Relaxed surfaces of K5Tl3O (Immm)

Miller indices refer to the conventional cell with roughly a = 16.3 Å, b = 8.2 Å, c = 9.4 Å. A slab's termination, or an adsorbate's site, needn't be the most stable one. Unless it was free, the lattice is the bulk crystal's, which may come from another functional.

A (100) slab with N added as an adsorbate (10 K, 1 N, 2 O and 6 Tl atoms, net moment 1.3 μB), relaxed in r2SCAN+rVV10 with the first 11 atoms held:
19
Lattice="7.9152 0 0 0 9.3709 0 0 0 22.7056" pbc="T T F"
K 2.091 0 6.663
K 5.824 0 6.663
O 0 0 8.023
K 0 2.644 8.073
K 0 6.726 8.073
Tl 3.958 2.918 8.312
Tl 3.958 6.453 8.312
K 1.769 0 10.103
K 6.146 0 10.103
Tl 2.189 4.685 10.103
Tl 5.726 4.685 10.103
Tl 3.951 2.482 11.754
N 3.964 4.684 11.772
Tl 3.951 6.886 11.757
O 7.91 0.001 12.176
K 7.908 2.619 12.163
K 7.908 6.755 12.163
K 1.994 0.001 13.7
K 5.906 0.001 13.694

A (100) slab with N added as an adsorbate (10 K, 1 N, 2 O and 6 Tl atoms, net moment 0.3 μB), relaxed in r2SCAN+rVV10 with the first 11 atoms held:
19
Lattice="7.9152 0 0 0 9.3709 0 0 0 22.7056" pbc="T T F"
K 2.091 0 6.663
K 5.824 0 6.663
O 0 0 8.023
K 0 2.644 8.073
K 0 6.726 8.073
Tl 3.958 2.918 8.312
Tl 3.958 6.453 8.312
K 1.769 0 10.103
K 6.146 0 10.103
Tl 2.189 4.685 10.103
Tl 5.726 4.685 10.103
K 7.717 2.797 12.248
Tl 3.988 2.947 12.231
K 7.712 6.544 12.242
O 7.876 9.35 12.183
Tl 3.982 6.316 12.35
N 5.583 4.646 12.405
K 2.065 9.329 13.475
K 5.887 9.361 13.638

A (100) slab (10 K, 2 O and 6 Tl atoms), relaxed in r2SCAN+rVV10 with the first 11 atoms held:
18
Lattice="7.9152 0 0 0 9.3709 0 0 0 22.7056" pbc="T T F"
K 2.091 0 6.663
K 5.824 0 6.663
O 0 0 8.023
K 0 2.644 8.073
K 0 6.726 8.073
Tl 3.958 2.918 8.312
Tl 3.958 6.453 8.312
K 1.769 0 10.103
K 6.146 0 10.103
Tl 2.189 4.685 10.103
Tl 5.726 4.685 10.103
Tl 3.959 2.869 11.839
Tl 3.958 6.384 11.943
K 0.001 2.646 12.137
K 0.001 6.707 12.134
O 0.002 9.361 12.166
K 2.103 9.353 13.513
K 5.82 9.353 13.519
